Relaxed point defects in Dy4Cd (I4/mmm)

Each is one defect in a periodic cell, named by the atoms that it adds and removes. Nearby atoms may have rearranged, and its site needn't be the most stable one. Unless it was free, the lattice is the bulk crystal's, which may come from another functional.

One Dy vacancy (Cd10Dy39), relaxed in PBEsol:
49
Lattice="10.4771 -3.4924 0 -3.4924 -10.4771 0 -1.7462 -8.7309 -11.3472" pbc="T T T"
Cd 1.772 -15.71 -11.344
Cd 1.753 -12.254 -11.346
Cd 5.207 -12.231 -11.344
Dy 7.022 -13.941 -9.355
Dy 3.468 -10.447 -9.351
Dy -3.493 -17.461 -9.295
Dy -0.01 -17.455 -9.336
Dy 3.519 -17.492 -9.345
Dy -3.497 -13.978 -9.341
Dy -0.027 -13.993 -9.344
Dy 3.496 -13.972 -9.303
Dy 0.008 -10.465 -9.347
Dy 6.996 -10.482 -9.346
Dy -1.741 -15.711 -6.858
Dy 1.747 -15.72 -6.898
Dy 5.246 -15.714 -6.895
Dy -1.745 -12.214 -6.89
Dy 1.74 -12.222 -6.896
Dy 5.248 -12.219 -6.894
Dy -1.751 -8.736 -6.873
Dy 1.743 -8.734 -6.855
Dy 5.239 -8.733 -6.892
Dy 8.724 -8.735 -6.854
Dy 3.503 -13.962 -4.46
Dy 6.961 -13.992 -4.48
Dy 0.02 -10.503 -4.477
Dy 6.957 -10.458 -4.477
Dy 0.017 -6.966 -4.476
Dy -3.493 -13.963 -4.443
Dy -0.005 -13.954 -4.45
Dy 3.495 -10.484 -4.444
Dy 3.485 -6.993 -4.447
Dy 6.988 -6.992 -4.45
Dy -1.744 -12.229 -1.981
Dy 1.725 -12.211 -2.023
Dy 5.23 -12.229 -1.984
Dy 1.747 -8.727 -1.991
Dy 5.255 -8.743 -2.023
Dy 8.725 -8.728 -1.995
Dy 1.733 -5.26 -2.028
Dy 5.237 -5.238 -2.043
Dy 8.74 -5.222 -2.022
Cd 7.084 -10.578 -0.082
Cd -3.389 -10.377 -0.078
Cd -0.096 -10.371 -0.078
Cd -0.099 -7.077 -0.077
Cd 3.489 -10.472 -0.005
Cd 6.979 -6.962 -0.001
Cd 0 -3.499 -0.008

One Cd vacancy (Cd9Dy40), relaxed in PBEsol:
49
Lattice="10.4771 -3.4924 0 -3.4924 -10.4771 0 -1.7462 -8.7309 -11.3472" pbc="T T T"
Cd -1.65 -19.202 -11.345
Cd 1.677 -19.175 -11.344
Cd -1.742 -12.319 -11.345
Dy -3.503 -17.46 -9.413
Dy 7 -13.964 -9.425
Dy 0.001 -10.46 -9.422
Dy 6.988 -10.486 -9.422
Dy 3.463 -17.484 -9.286
Dy -0.019 -17.428 -9.281
Dy -3.491 -13.972 -9.287
Dy 3.515 -14.002 -9.293
Dy 0.037 -13.945 -9.288
Dy 3.492 -10.479 -9.282
Dy -1.768 -15.714 -6.886
Dy 1.754 -15.71 -6.863
Dy 5.26 -15.709 -6.903
Dy -1.742 -12.189 -6.92
Dy 1.741 -12.205 -6.88
Dy 5.269 -12.231 -6.92
Dy 5.247 -8.757 -6.886
Dy 8.726 -8.759 -6.895
Dy -1.747 -8.729 -6.892
Dy 1.712 -8.732 -6.904
Dy 6.985 -13.971 -4.456
Dy -3.488 -13.941 -4.453
Dy -0.009 -13.943 -4.461
Dy 3.497 -10.496 -4.467
Dy 3.485 -6.99 -4.485
Dy 7.007 -6.986 -4.461
Dy 3.526 -13.968 -4.443
Dy -0.031 -10.469 -4.427
Dy 6.98 -10.511 -4.427
Dy -0.021 -6.991 -4.445
Dy 1.746 -12.221 -2.065
Dy 5.202 -8.756 -2.059
Dy 1.724 -8.698 -2.054
Dy 8.729 -8.729 -2.061
Dy 5.258 -5.272 -2.066
Dy 1.775 -5.216 -2.061
Dy -1.75 -12.214 -1.926
Dy 5.238 -12.24 -1.925
Dy -1.762 -8.736 -1.922
Dy 8.742 -5.241 -1.934
Cd 6.981 -10.381 -0.003
Cd 6.95 -7.052 -0.001
Cd 3.492 -6.985 0
Cd 0.035 -6.918 0.001
Cd 3.561 -3.525 -0.003
Cd 6.889 -3.499 -0.002
